Relaxed point defects in MgHg2Cd2Te5 (I-4m2)

Each is one defect in a periodic cell, named by the atoms that it adds and removes. Nearby atoms may have rearranged, and its site needn't be the most stable one. Unless it was free, the lattice is the bulk crystal's, which may come from another functional.

One interstitial S atom (Cd16Hg16Mg8STe40), relaxed in r2SCAN+rVV10 with the lattice free:
81
Lattice="-9.2199 0.038 0.0067 0.038 -9.2161 0.0087 -0.0236 -0.0309 32.6113" pbc="T T T"
Mg -4.599 -4.614 0.009
Mg -4.621 -0.009 0.018
Te -9.186 -6.9 1.534
Te -4.594 -6.915 1.591
Te -4.606 -2.313 1.59
Te 0.007 -2.325 1.576
Cd -6.917 -6.901 3.21
Cd -2.251 -6.945 3.174
Cd -6.908 -2.296 3.224
Cd -2.298 -2.308 3.219
Te -6.934 -4.604 4.847
Te -2.24 -4.643 4.804
Te -6.952 0.018 4.841
Te -2.303 0.003 4.839
Hg -4.569 -4.718 6.368
Hg -4.597 -9.103 6.455
Hg 0.003 -4.59 6.533
Hg -0.018 -0.057 6.508
Te -4.542 -2.319 7.917
Te -9.156 -6.894 8.135
Te -4.586 -6.88 8.159
Te -0.038 -2.321 8.185
Hg -6.778 -2.4 9.541
Hg -2.222 -6.895 9.737
Hg -6.893 -6.919 9.845
Hg -2.443 -2.261 9.765
Te -6.743 -0.121 11.271
Te -2.316 -9.188 11.408
Te -2.464 -4.578 11.38
Te -6.944 -4.549 11.4
Cd -9.123 -0.024 12.747
Cd -0.171 -4.182 12.906
Cd -4.573 -9.188 13.152
Cd -4.701 -4.675 13.153
Te -8.536 -6.667 13.886
Te -4.632 -2.317 14.73
Te -0.027 -2.092 14.734
Te -4.569 -6.94 14.856
S -0.154 -7.611 15.989
Mg -6.923 -2.308 16.334
Mg -2.35 -2.224 16.344
Mg -6.996 -7.025 16.447
Mg -2.381 -6.934 16.584
Te -6.949 -4.629 17.885
Te -2.337 -4.523 17.944
Te -6.842 -0.109 18.036
Te -2.417 -0.073 18.105
Cd -0.01 -4.653 19.561
Cd -4.663 -4.613 19.557
Cd -9.213 -0.044 19.565
Cd -4.656 -0.137 19.802
Te -0.005 -6.967 21.181
Te -4.622 -6.917 21.224
Te -0.009 -2.371 21.229
Te -4.661 -2.444 21.358
Hg -6.935 -6.901 22.841
Hg -2.3 -6.947 22.837
Hg -2.284 -2.383 22.889
Hg -7 -2.352 22.962
Te -6.911 -9.209 24.504
Te -2.288 -4.682 24.527
Te -2.342 -0.041 24.474
Te -6.961 -4.664 24.562
Hg -4.61 -4.662 26.114
Hg -0.041 -0.05 26.096
Hg -4.637 -0.035 26.122
Hg -0.027 -4.694 26.22
Te -4.61 -6.954 27.784
Te -0.01 -7.006 27.82
Te -4.629 -2.347 27.754
Te -0.026 -2.341 27.777
Cd -2.323 -6.967 29.428
Cd -6.905 -6.946 29.418
Cd -6.926 -2.332 29.385
Cd -2.337 -2.347 29.391
Te -6.92 -4.629 31.043
Te -2.324 -4.646 31.046
Te -6.932 -0.04 31.045
Te -2.347 -0.058 31.056
Mg -0.009 -4.647 32.595
Mg -0.023 -0.073 32.588
